Relaxed structures: Pnma SrH2(100) on F-43m CuBr(110)

3 cells of SrH2(100) on 4 of CuBr(110), with [010] along [1-10]; the film is strained by +3.8% and +2.9% in the plane and −1.5% along its normal. The learned potential PET-MAD placed the film on the substrate, for up to three pairs of terminations. DFT then relaxed up to 6 Å on each side of the interface, with the rest of the substrate held and the rest of the film rigid, and the same atoms of each slab alone.

The interface (48 Br, 48 Cu, 72 H and 36 Sr atoms), relaxed in r2SCAN+rVV10:
204
Lattice="3.9765 0 0 0 22.4945 0 0 0 56" pbc="T T F"
Br 0.022 3.847 7.495
Br 0.022 9.471 7.495
Br 0.022 15.094 7.495
Br 0.022 20.718 7.495
Cu 2.013 3.304 8.76
Cu 2.013 8.927 8.76
Cu 2.013 14.551 8.76
Cu 2.013 20.174 8.76
Cu 0.018 5.019 9.538
Cu 0.018 10.642 9.538
Cu 0.018 16.266 9.538
Cu 0.018 21.89 9.538
Br 2.004 1.003 9.639
Br 2.004 6.626 9.639
Br 2.004 12.25 9.639
Br 2.004 17.874 9.639
Cu 1.993 2.685 11.319
Cu 1.993 8.309 11.319
Cu 1.993 13.933 11.319
Cu 1.993 19.556 11.319
Br 0.005 4.041 11.742
Br 0.005 9.665 11.742
Br 0.005 15.288 11.742
Br 0.005 20.912 11.742
Cu 0 0 13.572
Br 1.988 1.406 13.572
Cu 0 5.624 13.572
Br 1.988 7.029 13.572
Cu 0 11.247 13.572
Br 1.988 12.653 13.572
Cu 0 16.871 13.572
Br 1.988 18.277 13.572
Cu 1.988 2.812 15.561
Br 0 4.218 15.561
Cu 1.988 8.435 15.561
Br 0 9.841 15.561
Cu 1.988 14.059 15.561
Br 0 15.465 15.561
Cu 1.988 19.683 15.561
Br 0 21.089 15.561
Cu 0 0 17.549
Br 1.988 1.406 17.549
Cu 0 5.624 17.549
Br 1.988 7.029 17.549
Cu 0 11.247 17.549
Br 1.988 12.653 17.549
Cu 0 16.871 17.549
Br 1.988 18.277 17.549
Cu 1.988 2.812 19.537
Br 0 4.218 19.537
Cu 1.988 8.435 19.537
Br 0 9.841 19.537
Cu 1.988 14.059 19.537
Br 0 15.465 19.537
Cu 1.988 19.683 19.537
Br 0 21.089 19.537
Cu 0 0 21.526
Br 1.988 1.406 21.526
Cu 0 5.624 21.526
Br 1.988 7.029 21.526
Cu 0 11.247 21.526
Br 1.988 12.653 21.526
Cu 0 16.871 21.526
Br 1.988 18.277 21.526
Cu 1.988 2.812 23.514
Br 0 4.218 23.514
Cu 1.988 8.435 23.514
Br 0 9.841 23.514
Cu 1.988 14.059 23.514
Br 0 15.465 23.514
Cu 1.988 19.683 23.514
Br 0 21.089 23.514
Cu 0 0.6 24.761
Cu 0 5.793 25.377
Br 1.991 12.506 25.372
Cu 3.974 16.989 25.438
Br 1.987 18.349 25.454
Br 1.988 1.527 25.599
Br 1.989 7.148 25.646
Cu 0.003 11.123 25.602
Cu 1.997 14.053 27.168
Br 0.001 4.05 27.326
Br 0.009 15.401 27.28
Br 0.001 21.223 27.42
Cu 1.989 19.881 27.6
Br 0.003 9.932 27.689
Cu 1.991 8.47 27.844
Cu 1.991 2.961 28.469
Br 1.998 17.831 28.84
Br 1.995 13.05 29.365
Cu 0.003 19.901 29.363
Cu 0.01 16.391 29.536
Cu 0.004 4.29 29.59
Cu 0.007 11.381 29.599
Br 1.996 7.021 29.714
Br 1.994 1 29.782
H 0.008 19.561 30.852
H 0.006 4.203 31.084
H 0.008 11.316 31.127
H 0.009 16.281 31.067
Sr 1.997 18.05 31.841
Sr 0.008 13.84 31.893
Sr 0.008 21.905 32.001
Sr 0.008 6.608 32.143
Sr 1.996 10.2 32.106
Sr 1.995 2.946 32.22
H 0.008 8.943 32.197
H 0.007 1.7 32.439
H 1.996 20.43 32.487
H 1.996 5.34 32.607
H 1.996 12.729 32.557
H 1.998 15.825 33.146
H 1.996 0.532 33.42
H 0.009 18.354 33.394
H 1.996 8.059 33.507
H 0.008 11.154 33.737
H 0.007 3.797 33.784
H 0.009 13.966 34.318
H 0.008 21.425 34.39
H 0.008 6.459 34.541
Sr 0.007 1.355 35.013
Sr 1.996 5.173 35.048
Sr 0.008 8.808 35.036
Sr 1.996 12.584 34.992
Sr 0.008 16.326 34.996
Sr 1.996 20.197 34.954
H 1.996 2.713 35.528
H 1.997 17.736 35.531
H 1.996 10.212 35.578
H 1.998 7.254 36.404
H 1.998 14.752 36.404
H 1.998 22.25 36.404
H 0.009 4.608 36.69
H 0.009 12.106 36.69
H 0.009 19.604 36.69
H 0.007 1.648 37.479
H 0.007 9.146 37.479
H 0.007 16.644 37.479
Sr 1.996 3.001 38.055
Sr 1.996 10.499 38.055
Sr 1.996 17.998 38.055
Sr 0.006 6.75 38.151
Sr 0.006 14.249 38.151
Sr 0.006 21.747 38.151
H 1.995 5.397 38.727
H 1.995 12.896 38.727
H 1.995 20.394 38.727
H 1.996 0.854 39.515
H 1.996 8.352 39.515
H 1.996 15.85 39.515
H 0.009 3.5 39.803
H 0.009 10.998 39.803
H 0.009 18.496 39.803
H 0.012 6.458 40.588
H 0.012 13.956 40.588
H 0.012 21.454 40.588
Sr 1.999 5.105 41.166
Sr 1.999 12.603 41.166
Sr 1.999 20.102 41.166
Sr 0.013 1.356 41.263
Sr 0.013 8.854 41.263
Sr 0.013 16.352 41.263
H 2 2.709 41.842
H 2 10.207 41.842
H 2 17.705 41.842
H 1.998 7.254 42.626
H 1.998 14.752 42.626
H 1.998 22.25 42.626
H 0.009 4.608 42.912
H 0.009 12.106 42.912
H 0.009 19.604 42.912
H 0.009 1.639 43.674
H 0.009 9.137 43.674
H 0.009 16.635 43.674
Sr 1.998 2.963 44.313
Sr 1.998 10.461 44.313
Sr 1.998 17.959 44.313
Sr 0.008 6.755 44.356
Sr 0.008 14.253 44.356
Sr 0.008 21.751 44.356
H 1.997 5.377 44.91
H 1.997 12.875 44.91
H 1.997 20.373 44.91
H 1.996 0.794 45.718
H 1.996 8.292 45.718
H 1.996 15.79 45.718
H 0.014 3.502 46.066
H 0.014 11 46.066
H 0.014 18.498 46.066
H 0.013 6.378 46.755
H 0.013 13.877 46.755
H 0.013 21.375 46.755
Sr 2.002 5.177 47.316
Sr 2.002 12.675 47.316
Sr 2.002 20.173 47.316
Sr 0.018 1.249 47.65
Sr 0.018 8.747 47.65
Sr 0.018 16.245 47.65
H 2.003 2.855 48.205
H 2.003 10.353 48.205
H 2.003 17.851 48.205
H 2.005 7.353 48.522
H 2.005 14.851 48.522
H 2.005 22.349 48.522

The strained slab of Pnma SrH2(100) alone (72 H and 36 Sr atoms), relaxed in r2SCAN+rVV10:
108
Lattice="3.9765 0 0 0 22.4945 0 0 0 32" pbc="T T F"
H 0.015 4.515 7.156
H 0.013 12.012 7.156
H 0.011 19.511 7.158
H 0.013 1.513 7.466
H 0.013 9.011 7.462
H 0.012 16.509 7.465
Sr 2.003 3.112 8.03
Sr 2.001 10.609 8.031
Sr 2 18.107 8.032
Sr 0.014 6.693 8.356
Sr 0.013 14.19 8.356
Sr 0.012 21.688 8.357
H 2.002 5.485 8.897
H 2.001 12.982 8.898
H 2 20.481 8.898
H 2 0.867 9.579
H 2.001 8.363 9.58
H 2 15.861 9.58
H 0.012 3.575 9.93
H 0.012 11.073 9.93
H 0.011 18.571 9.93
H 0.011 6.499 10.752
H 0.011 13.997 10.753
H 0.011 21.496 10.753
Sr 1.999 5.123 11.318
Sr 1.999 12.621 11.319
Sr 1.999 20.12 11.319
Sr 0.01 1.408 11.363
Sr 0.011 8.906 11.363
Sr 0.01 16.404 11.363
H 1.999 2.737 11.97
H 1.999 10.235 11.969
H 1.998 17.733 11.97
H 2 7.259 12.746
H 2 14.758 12.746
H 2 22.256 12.746
H 0.012 4.613 13.032
H 0.012 12.111 13.032
H 0.012 19.61 13.032
H 0.009 1.653 13.821
H 0.009 9.152 13.821
H 0.009 16.65 13.821
Sr 1.998 3.007 14.398
Sr 1.998 10.505 14.398
Sr 1.998 18.003 14.398
Sr 0.008 6.756 14.494
Sr 0.008 14.254 14.494
Sr 0.008 21.752 14.494
H 1.998 5.403 15.07
H 1.998 12.901 15.07
H 1.998 20.399 15.07
H 1.999 0.859 15.858
H 1.999 8.357 15.858
H 1.999 15.855 15.858
H 0.011 3.505 16.146
H 0.011 11.003 16.146
H 0.011 18.501 16.146
H 0.015 6.463 16.93
H 0.015 13.962 16.93
H 0.015 21.46 16.93
Sr 2.002 5.111 17.509
Sr 2.002 12.609 17.509
Sr 2.002 20.107 17.509
Sr 0.016 1.361 17.606
Sr 0.016 8.86 17.606
Sr 0.016 16.358 17.606
H 2.002 2.714 18.184
H 2.002 10.213 18.184
H 2.002 17.711 18.184
H 2 7.259 18.969
H 2 14.758 18.969
H 2 22.256 18.969
H 0.012 4.613 19.255
H 0.012 12.111 19.255
H 0.012 19.61 19.255
H 0.012 1.644 20.016
H 0.012 9.142 20.016
H 0.012 16.64 20.016
Sr 2.001 2.968 20.655
Sr 0.011 6.76 20.698
Sr 2.001 10.467 20.655
Sr 0.011 14.259 20.698
Sr 2.001 17.965 20.655
Sr 0.011 21.757 20.698
H 2 5.382 21.253
H 2 12.881 21.253
H 2 20.379 21.253
H 1.999 0.8 22.061
H 1.999 8.298 22.061
H 1.999 15.796 22.061
H 0.017 3.508 22.408
H 0.017 11.006 22.408
H 0.017 18.504 22.408
H 0.016 6.384 23.098
H 0.016 13.882 23.098
H 0.016 21.38 23.098
Sr 2.005 5.182 23.658
Sr 2.005 12.68 23.658
Sr 2.005 20.179 23.658
Sr 0.02 1.254 23.992
Sr 0.02 8.752 23.992
Sr 0.02 16.25 23.992
H 2.006 2.86 24.548
H 2.006 10.358 24.548
H 2.006 17.857 24.548
H 2.008 7.359 24.864
H 2.008 14.857 24.864
H 2.008 22.355 24.864
